Relaxed surfaces of CrCo5 (Amm2)

Miller indices refer to the conventional cell with roughly a = 4.0 Å, b = 2.5 Å, c = 13.0 Å. A slab's termination, or an adsorbate's site, needn't be the most stable one. Unless it was free, the lattice is the bulk crystal's, which may come from another functional.

A (100) slab (15 Co and 3 Cr atoms, net moment 15.9 μB), relaxed in RPBE with the first 9 atoms held:
18
Lattice="2.5264 0 0 -1.2632 6.5563 0 0 0 24.3676" pbc="T T F"
Co 1.263 2.196 5.918
Co 0 4.337 5.922
Cr 1.263 6.554 5.887
Co 0 1.45 7.891
Co 1.263 3.632 7.896
Co 0 5.796 7.892
Co 1.263 2.182 9.925
Co 0 4.346 9.925
Cr 1.263 6.554 9.925
Co 0 1.439 11.938
Co 1.263 3.627 11.932
Co 0 5.794 11.94
Co 1.263 2.182 13.979
Co 0 4.347 13.981
Cr 1.263 6.551 13.974
Co 0 1.438 15.935
Co 1.263 3.638 15.93
Co 0 5.825 15.943

A (100) slab with H added as an adsorbate (45 Co, 9 Cr and 1 H atoms, net moment 48.9 μB), relaxed in RPBE with the first 27 atoms held:
55
Lattice="-3.7896 6.5563 0 -3.7896 -6.5563 0 0 0 24.3676" pbc="T T F"
Co -3.79 -5.116 5.926
Co -5.053 -2.915 5.928
Co -2.526 -2.915 5.928
Co -6.316 -0.729 5.918
Co -3.79 -0.729 5.918
Co -1.263 -0.729 5.918
Co -5.053 1.44 5.926
Co -2.526 1.44 5.926
Co -3.79 3.641 5.928
Co -2.526 -4.371 7.881
Co -3.79 -2.206 7.878
Cr -5.053 -0.002 7.889
Cr -2.526 -0.002 7.889
Co -3.79 2.185 7.881
Co -1.263 2.185 7.881
Co -5.053 4.35 7.878
Co -2.526 4.35 7.878
Cr -3.79 6.554 7.889
Co -3.79 -5.112 9.925
Co -5.053 -2.925 9.925
Co -2.526 -2.925 9.925
Co -6.316 -0.758 9.925
Co -3.79 -0.758 9.925
Co -1.263 -0.758 9.925
Co -5.053 1.445 9.925
Co -2.526 1.445 9.925
Co -3.79 3.632 9.925
Co -5.053 -4.366 11.934
Co -2.527 -4.369 11.935
Co -3.791 -2.206 11.936
Cr -7.578 0 11.939
Cr -5.053 0 11.932
Cr -2.527 0 11.939
Co -3.789 2.187 11.935
Co -5.053 4.348 11.928
Co -2.525 4.351 11.936
Co -3.794 -5.103 13.98
Co -5.053 -2.917 13.974
Co -2.529 -2.92 13.962
Co -6.317 -0.754 13.972
Co -3.789 -0.754 13.972
Co -1.263 -0.765 13.963
Co -5.053 1.453 13.964
Co -2.522 1.453 13.98
Co -3.787 3.637 13.962
Co -2.521 -4.353 15.931
Co -3.781 -2.203 15.936
Co -3.795 2.204 15.931
Co -5.053 4.337 15.928
Co -2.535 4.353 15.936
Co -5.053 -4.33 15.981
Cr -5.053 0.004 15.986
Cr -2.489 0.004 15.959
Cr -0.037 0.004 15.959
H -1.263 0.821 17.063

A (100) slab with H added as an adsorbate (45 Co, 9 Cr and 1 H atoms, net moment 49.3 μB), relaxed in RPBE with the first 27 atoms held:
55
Lattice="-3.7896 6.5563 0 -3.7896 -6.5563 0 0 0 24.3676" pbc="T T F"
Co -3.79 -5.116 5.926
Co -5.053 -2.915 5.928
Co -2.526 -2.915 5.928
Co -6.316 -0.729 5.918
Co -3.79 -0.729 5.918
Co -1.263 -0.729 5.918
Co -5.053 1.44 5.926
Co -2.526 1.44 5.926
Co -3.79 3.641 5.928
Co -2.526 -4.371 7.881
Co -3.79 -2.206 7.878
Cr -5.053 -0.002 7.889
Cr -2.526 -0.002 7.889
Co -3.79 2.185 7.881
Co -1.263 2.185 7.881
Co -5.053 4.35 7.878
Co -2.526 4.35 7.878
Cr -3.79 6.554 7.889
Co -3.79 -5.112 9.925
Co -5.053 -2.925 9.925
Co -2.526 -2.925 9.925
Co -6.316 -0.758 9.925
Co -3.79 -0.758 9.925
Co -1.263 -0.758 9.925
Co -5.053 1.445 9.925
Co -2.526 1.445 9.925
Co -3.79 3.632 9.925
Co -5.052 -4.367 11.935
Co -2.527 -4.367 11.936
Co -3.79 -2.21 11.928
Cr -5.053 -0.002 11.937
Cr -2.526 -0.002 11.937
Cr 0 0.001 11.938
Co -3.79 2.19 11.928
Co -5.055 4.35 11.937
Co -2.525 4.35 11.938
Co -3.79 -5.104 13.972
Co -5.049 -2.922 13.973
Co -2.531 -2.922 13.973
Co -6.313 -0.753 13.977
Co -3.79 -0.768 13.959
Co -1.267 -0.753 13.977
Co -5.05 1.452 13.966
Co -2.53 1.452 13.966
Co -3.79 3.641 13.962
Co -6.31 2.183 15.934
Co -3.79 2.219 15.937
Co -1.27 2.183 15.934
Co -5.052 4.342 15.934
Co -2.528 4.342 15.934
Co -3.79 -2.241 15.985
Cr -4.988 0.006 15.956
Cr -2.591 0.006 15.955
Cr -3.79 6.55 15.999
H -3.789 -0.803 17.074

A (100) slab with H added as an adsorbate (45 Co, 9 Cr and 1 H atoms, net moment 47.9 μB), relaxed in RPBE with the first 27 atoms held:
55
Lattice="-3.7896 6.5563 0 -3.7896 -6.5563 0 0 0 24.3676" pbc="T T F"
Co -3.79 -5.116 5.926
Co -5.053 -2.915 5.928
Co -2.526 -2.915 5.928
Co -6.316 -0.729 5.918
Co -3.79 -0.729 5.918
Co -1.263 -0.729 5.918
Co -5.053 1.44 5.926
Co -2.526 1.44 5.926
Co -3.79 3.641 5.928
Co -2.526 -4.371 7.881
Co -3.79 -2.206 7.878
Cr -5.053 -0.002 7.889
Cr -2.526 -0.002 7.889
Co -3.79 2.185 7.881
Co -1.263 2.185 7.881
Co -5.053 4.35 7.878
Co -2.526 4.35 7.878
Cr -3.79 6.554 7.889
Co -3.79 -5.112 9.925
Co -5.053 -2.925 9.925
Co -2.526 -2.925 9.925
Co -6.316 -0.758 9.925
Co -3.79 -0.758 9.925
Co -1.263 -0.758 9.925
Co -5.053 1.445 9.925
Co -2.526 1.445 9.925
Co -3.79 3.632 9.925
Co -5.053 -4.364 11.934
Co -2.526 -4.367 11.934
Co -3.789 -2.205 11.937
Cr -5.052 0.001 11.939
Cr -2.526 0.003 11.942
Cr -0.001 0.001 11.939
Co -3.79 2.192 11.934
Co -5.053 4.352 11.937
Co -2.526 4.35 11.943
Co -3.791 -5.097 13.968
Co -5.047 -2.913 13.969
Co -2.526 -2.918 13.966
Co -6.316 -0.75 13.969
Co -3.786 -0.754 13.971
Co -1.267 -0.754 13.971
Co -5.052 1.459 13.968
Co -2.526 1.459 13.965
Co -3.795 3.643 13.969
Co -5.054 -4.351 15.935
Co -2.526 -4.368 15.937
Co -3.788 2.206 15.935
Co -2.526 4.352 15.93
Co -3.791 -2.212 15.973
Cr -5.034 0.004 15.975
Cr -2.526 0.015 15.958
Cr -0.019 0.004 15.975
Co -5.051 4.345 15.973
H -2.526 -1.577 16.975

A (100) slab with S added as an adsorbate (45 Co, 9 Cr and 1 S atoms, net moment 49.4 μB), relaxed in RPBE with the first 27 atoms held:
55
Lattice="-3.7896 6.5563 0 -3.7896 -6.5563 0 0 0 24.3676" pbc="T T F"
Co -3.79 -5.116 5.926
Co -5.053 -2.915 5.928
Co -2.526 -2.915 5.928
Co -6.316 -0.729 5.918
Co -3.79 -0.729 5.918
Co -1.263 -0.729 5.918
Co -5.053 1.44 5.926
Co -2.526 1.44 5.926
Co -3.79 3.641 5.928
Co -2.526 -4.371 7.881
Co -3.79 -2.206 7.878
Cr -5.053 -0.002 7.889
Cr -2.526 -0.002 7.889
Co -3.79 2.185 7.881
Co -1.263 2.185 7.881
Co -5.053 4.35 7.878
Co -2.526 4.35 7.878
Cr -3.79 6.554 7.889
Co -3.79 -5.112 9.925
Co -5.053 -2.925 9.925
Co -2.526 -2.925 9.925
Co -6.316 -0.758 9.925
Co -3.79 -0.758 9.925
Co -1.263 -0.758 9.925
Co -5.053 1.445 9.925
Co -2.526 1.445 9.925
Co -3.79 3.632 9.925
Co -5.051 -4.368 11.935
Co -2.526 -4.367 11.938
Co -3.787 -2.206 11.933
Cr -5.048 0.002 11.943
Cr -2.526 0.002 11.927
Cr -0.005 0.002 11.943
Co -3.792 2.188 11.935
Co -5.055 4.35 11.933
Co -2.526 4.353 11.93
Co -3.782 -5.109 13.99
Co -5.047 -2.919 13.958
Co -2.526 -2.921 13.961
Co -6.316 -0.757 13.971
Co -3.789 -0.753 13.953
Co -1.264 -0.753 13.953
Co -5.06 1.447 13.99
Co -2.526 1.449 13.961
Co -3.795 3.638 13.958
Co -3.798 -2.196 15.917
Co -3.771 2.214 15.924
Co -1.282 2.214 15.924
Co -2.526 4.331 15.916
Co -5.044 4.361 15.917
Co -2.526 -4.308 16.015
Cr -7.537 0.011 15.99
Cr -5.095 0.011 15.99
Cr -2.526 0.004 15.971
S -6.316 0.807 17.722

A (100) slab with S added as an adsorbate (45 Co, 9 Cr and 1 S atoms, net moment 49.3 μB), relaxed in RPBE with the first 27 atoms held:
55
Lattice="-3.7896 6.5563 0 -3.7896 -6.5563 0 0 0 24.3676" pbc="T T F"
Co -3.79 -5.116 5.926
Co -5.053 -2.915 5.928
Co -2.526 -2.915 5.928
Co -6.316 -0.729 5.918
Co -3.79 -0.729 5.918
Co -1.263 -0.729 5.918
Co -5.053 1.44 5.926
Co -2.526 1.44 5.926
Co -3.79 3.641 5.928
Co -2.526 -4.371 7.881
Co -3.79 -2.206 7.878
Cr -5.053 -0.002 7.889
Cr -2.526 -0.002 7.889
Co -3.79 2.185 7.881
Co -1.263 2.185 7.881
Co -5.053 4.35 7.878
Co -2.526 4.35 7.878
Cr -3.79 6.554 7.889
Co -3.79 -5.112 9.925
Co -5.053 -2.925 9.925
Co -2.526 -2.925 9.925
Co -6.316 -0.758 9.925
Co -3.79 -0.758 9.925
Co -1.263 -0.758 9.925
Co -5.053 1.445 9.925
Co -2.526 1.445 9.925
Co -3.79 3.632 9.925
Co -5.053 -4.367 11.922
Co -2.527 -4.367 11.933
Co -3.788 -2.206 11.934
Cr -5.053 0 11.939
Cr -2.526 -0.001 11.94
Cr 0 -0.001 11.94
Co -3.789 2.19 11.933
Co -2.528 4.35 11.934
Co -5.053 4.353 11.935
Co -3.795 -5.102 13.96
Co -5.053 -2.915 13.958
Co -2.522 -2.915 13.97
Co -6.325 -0.753 13.981
Co -3.781 -0.753 13.981
Co -1.263 -0.759 13.977
Co -5.053 1.454 13.963
Co -2.521 1.454 13.96
Co -3.794 3.642 13.97
Co -5.053 -4.334 15.918
Co -3.801 -2.227 15.921
Co -6.316 2.178 15.926
Co -3.789 2.178 15.926
Co -2.515 4.329 15.921
Cr -5.053 -0.006 15.968
Cr -2.515 0.019 15.996
Cr -0.011 0.019 15.996
Co -5.053 4.279 16.016
S -1.263 -0.798 17.699

A (100) slab with S added as an adsorbate (45 Co, 9 Cr and 1 S atoms, net moment 48.4 μB), relaxed in RPBE with the first 27 atoms held:
55
Lattice="-3.7896 6.5563 0 -3.7896 -6.5563 0 0 0 24.3676" pbc="T T F"
Co -3.79 -5.116 5.926
Co -5.053 -2.915 5.928
Co -2.526 -2.915 5.928
Co -6.316 -0.729 5.918
Co -3.79 -0.729 5.918
Co -1.263 -0.729 5.918
Co -5.053 1.44 5.926
Co -2.526 1.44 5.926
Co -3.79 3.641 5.928
Co -2.526 -4.371 7.881
Co -3.79 -2.206 7.878
Cr -5.053 -0.002 7.889
Cr -2.526 -0.002 7.889
Co -3.79 2.185 7.881
Co -1.263 2.185 7.881
Co -5.053 4.35 7.878
Co -2.526 4.35 7.878
Cr -3.79 6.554 7.889
Co -3.79 -5.112 9.925
Co -5.053 -2.925 9.925
Co -2.526 -2.925 9.925
Co -6.316 -0.758 9.925
Co -3.79 -0.758 9.925
Co -1.263 -0.758 9.925
Co -5.053 1.445 9.925
Co -2.526 1.445 9.925
Co -3.79 3.632 9.925
Co -5.053 -4.369 11.937
Co -2.526 -4.371 11.937
Co -3.791 -2.208 11.93
Cr -7.575 0.001 11.929
Cr -5.057 0.001 11.929
Cr -2.526 0.005 11.942
Co -3.79 2.187 11.937
Co -5.052 4.349 11.93
Co -2.526 4.352 11.944
Co -3.791 -0.762 13.948
Co -1.262 -0.762 13.948
Co -3.798 -5.105 13.972
Co -5.058 -2.927 13.968
Co -2.526 -2.925 13.953
Co -6.316 -0.754 13.987
Co -2.526 1.435 13.98
Co -5.045 1.451 13.972
Co -3.784 3.629 13.968
Co -2.526 -4.364 15.922
Co -6.316 -2.182 15.934
Co -3.78 -2.219 15.917
Cr -2.526 -0.049 15.942
Co -5.063 4.337 15.917
Co -5.016 -4.323 16.006
Cr -5.017 -0.01 15.974
Cr -0.036 -0.01 15.974
Co -3.827 2.234 16.006
S -2.526 1.408 17.618
